Relaxed structures from a DFT study of a Si dangling bond (backed by three O) near the interface of SiO2 on Si(001)

They can include metastable forms and reference structures, such as a clean host or a free molecule. Learned potentials proposed many of the starting structures, and made any amorphous part.

A reaction's end (H7O86Si166, charge +1), relaxed in r2SCAN:
259
Lattice="12.1738 0 0 0 12.1738 0 -0.3008 0.1299 29.8115" pbc="T T T"
O 0.981 8.329 0.003
O 5.983 6.075 0.101
Si 9.371 11.257 0.111
O 3.801 1.397 0.205
Si 2.47 8.958 0.41
O 10.427 10.093 0.472
Si 2.255 0.929 0.555
Si 11.746 7.684 0.65
Si 7.123 10.574 0.627
Si 5.281 1.922 0.702
Si 11.912 3.916 0.731
Si 4.497 5.56 0.652
Si 7.466 6.623 0.686
Si 9.564 3.286 0.895
O 9.891 0.311 1.01
Si 2.327 10.988 1.687
Si 3.529 7.35 1.828
Si 6.115 0.083 1.923
Si 7.209 8.599 1.934
Si 10.915 9.443 1.923
Si 1.116 2.445 1.956
Si 8.418 4.966 2.039
Si 12.111 5.87 1.991
Si 4.826 3.739 2.075
Si 9.668 1.398 2.22
Si 4.177 11.566 3.149
Si 5.332 8.019 3.245
Si 0.518 10.425 3.166
Si 2.922 3.148 3.319
Si 1.773 6.647 3.263
Si 9.046 9.101 3.329
Si 7.807 0.695 3.431
Si 6.647 4.287 3.414
Si 10.252 5.559 3.389
Si 11.583 1.79 3.454
Si 1.126 8.556 4.542
Si 3.547 1.226 4.563
Si 5.994 6.184 4.641
Si 4.753 9.811 4.632
Si 10.876 3.685 4.696
Si 2.369 4.925 4.726
Si 8.443 10.968 4.667
Si -0.046 12.117 4.725
Si 7.207 2.484 4.79
Si 9.653 7.35 4.758
Si 1.782 0.616 6.019
Si 5.332 1.84 6.021
Si 0.522 4.312 6.046
Si 4.204 5.536 6.041
Si 11.522 7.977 6.016
Si 2.929 9.163 5.972
Si 6.596 10.376 6.011
Si 10.261 11.564 6.044
Si 9.064 3.079 6.08
Si 7.801 6.743 6.056
Si 9.667 1.235 7.397
Si 1.142 2.461 7.367
Si 4.775 3.682 7.381
Si 8.425 4.91 7.41
Si 12.098 6.141 7.387
Si 3.564 7.361 7.377
Si 7.202 8.565 7.406
Si 10.877 9.763 7.413
Si 2.357 10.971 7.38
Si 5.984 12.201 7.379
Si 7.819 0.646 8.733
Si 11.492 1.863 8.739
Si 2.954 3.084 8.738
Si 10.266 5.53 8.743
Si 1.748 6.731 8.743
Si 4.17 11.578 8.748
Si 6.596 4.28 8.757
Si 5.384 7.947 8.764
Si 9.04 9.151 8.765
Si 0.528 10.399 8.753
Si -0.08 0.058 10.11
Si 3.556 1.251 10.09
Si 7.226 2.466 10.112
Si 10.89 3.7 10.098
Si 2.365 4.905 10.108
Si 5.979 6.102 10.127
Si 9.633 7.313 10.128
Si 1.116 8.553 10.087
Si 4.781 9.771 10.117
Si 8.429 11.001 10.094
Si 5.383 1.854 11.445
Si 2.939 9.139 11.437
Si 10.254 11.625 11.446
Si 1.738 0.665 11.477
Si 9.058 3.109 11.46
Si 0.556 4.285 11.464
Si 4.161 5.505 11.515
Si 7.809 6.691 11.496
Si 11.472 7.933 11.455
Si 6.608 10.402 11.46
Si 5.991 0.056 12.823
Si 9.674 1.295 12.806
Si 4.793 3.649 12.846
Si -0.041 6.109 12.806
Si 7.187 8.555 12.787
Si 10.824 9.772 12.768
Si 2.317 10.96 12.759
Si 1.169 2.49 12.88
Si 8.441 4.88 12.902
Si 3.521 7.353 12.854
Si 8.988 9.201 14.126
Si 0.491 10.326 14.093
Si 4.128 11.549 14.112
Si 7.831 0.75 14.153
Si 11.483 1.894 14.201
Si 10.345 5.523 14.179
Si 5.369 7.985 14.159
Si 3.023 3.033 14.275
Si 6.576 4.247 14.259
Si 1.724 6.706 14.254
Si 9.728 7.409 15.447
Si 8.369 11.073 15.442
Si -0.11 12.153 15.424
Si 5.975 6.174 15.487
Si 4.764 9.786 15.542
Si 3.555 1.107 15.585
Si 10.897 3.706 15.61
Si 2.472 4.9 15.614
Si 1.039 8.551 15.571
Si 7.168 2.424 15.718
Si 7.941 6.61 16.649
Si 10.275 11.442 16.736
Si 1.772 0.097 16.804
Si 2.829 9.352 16.819
Si 6.429 10.931 16.766
Si 5.535 1.074 16.887
Si 8.888 3.581 16.9
Si 0.625 4.319 16.91
Si 11.249 8.468 16.921
Si 4.299 5.567 17.003
O 8.291 5.09 17.162
O 10.724 9.964 17.286
O 2.338 10.825 17.337
O 0.257 5.746 17.601
H 4.796 4.349 17.716
H 10.03 0.161 17.901
O 7.846 7.667 17.898
O 1.284 0.75 18.22
O 0.978 3.34 18.177
O 3.072 8.418 18.166
O 6.841 10.19 18.195
O 9.247 3.142 18.446
O 11.356 7.865 18.443
Si 4.147 7.288 18.638
Si 7.013 8.696 18.807
Si 11.661 6.349 18.881
Si 4.623 1.517 19.022
Si 1.557 2.106 19.028
O 5.538 8.061 18.976
O 10.27 5.566 19.127
O 3.178 2.257 19.195
Si 9.645 4.172 19.641
O 4.462 12.204 19.793
O 5.656 2.325 20.004
H 1.897 10.775 20.035
O 3.73 6.695 20.124
O 0.448 6.271 20.166
O 7.8 8.832 20.212
O 0.788 1.989 20.452
O 10.788 3.466 20.505
O 8.344 4.495 20.532
H 1.781 10.529 20.729
O 6.051 5.677 20.876
O 7.897 1.377 21.046
H 2.408 7.929 20.999
O 10.545 0.929 21.109
O 8.735 11.142 21.115
Si 11.536 2.225 21.179
Si 6.482 2.037 21.343
Si 4.338 11.858 21.332
Si 4.703 6.405 21.4
Si 8.238 9.66 21.523
Si 9.097 0.441 21.637
Si 7.219 4.842 21.609
Si 0.632 6.829 21.666
O 4.598 10.358 21.739
O 1.809 7.933 21.753
O 5.073 7.803 22.123
O 3.168 0.37 22.22
O 5.497 0.863 22.204
O 6.629 3.403 22.178
O 11.432 7.496 22.15
O 3.986 5.367 22.412
O 9.422 9.014 22.363
O 6.952 9.711 22.503
O 0.911 5.552 22.624
O 11.777 2.638 22.725
Si 5.416 9.276 22.66
O 7.725 5.732 22.854
O 3.948 2.788 23.112
O 8.999 0.57 23.248
Si 4.11 1.23 23.238
O 10.003 4.598 23.214
Si 10.48 8.186 23.228
Si 3.899 4.327 23.636
Si 11.009 3.508 23.858
Si 8.963 5.636 23.901
O 9.682 7.065 24.093
Si 1.105 5.272 24.197
O 11.335 9.12 24.238
O 5.035 9.431 24.224
O 2.491 4.474 24.387
O 11.279 0.238 24.46
Si 9.829 0.941 24.588
O 4.207 0.539 24.675
O 10.084 2.527 24.743
O -0.069 4.296 24.748
O 5.091 4.519 24.709
O 1.129 6.663 25.001
O 1.695 12.026 24.956
O 4.834 7.046 25.144
O 8.453 5.09 25.318
Si 5.471 8.493 25.491
O 7.093 8.475 25.619
Si 0.209 12.172 25.606
Si 11.205 9.374 25.844
Si 3.064 12.281 25.79
O 9.032 0.444 25.874
Si 4.991 5.626 25.902
O 9.612 9.432 26.09
O -0.223 10.756 26.294
Si 1.139 7.369 26.461
O 2.293 8.508 26.468
O 0.313 1.332 26.56
O 11.893 8.136 26.647
Si 8.104 9.256 26.632
O 3.345 10.982 26.681
O 2.905 1.383 26.766
Si 7.788 5.064 26.786
O 3.724 5.241 26.8
O 6.333 5.771 26.767
O 7.467 10.738 26.812
O 4.841 8.961 26.906
O 7.448 3.545 27.194
Si 8.273 12.092 27.186
Si 3.336 9.463 27.253
Si 1.544 1.935 27.481
O 1.765 3.551 27.612
O 1.412 6.199 27.561
O 7.256 1.028 27.749
Si 2.499 5.003 27.825
O 8.766 5.853 27.805
O 8.203 8.459 28.026
Si 7.275 2.504 28.414
O 9.332 11.738 28.352
Si 8.759 7.147 28.821
O 3.006 9.398 28.83
O 1.248 1.213 28.895
H -0.158 4.286 29.134
O 5.877 2.604 29.236
H 6.04 10.486 29.191
O 3.157 5.16 29.292
O 10.289 7.425 29.333
O 8.554 2.782 29.352
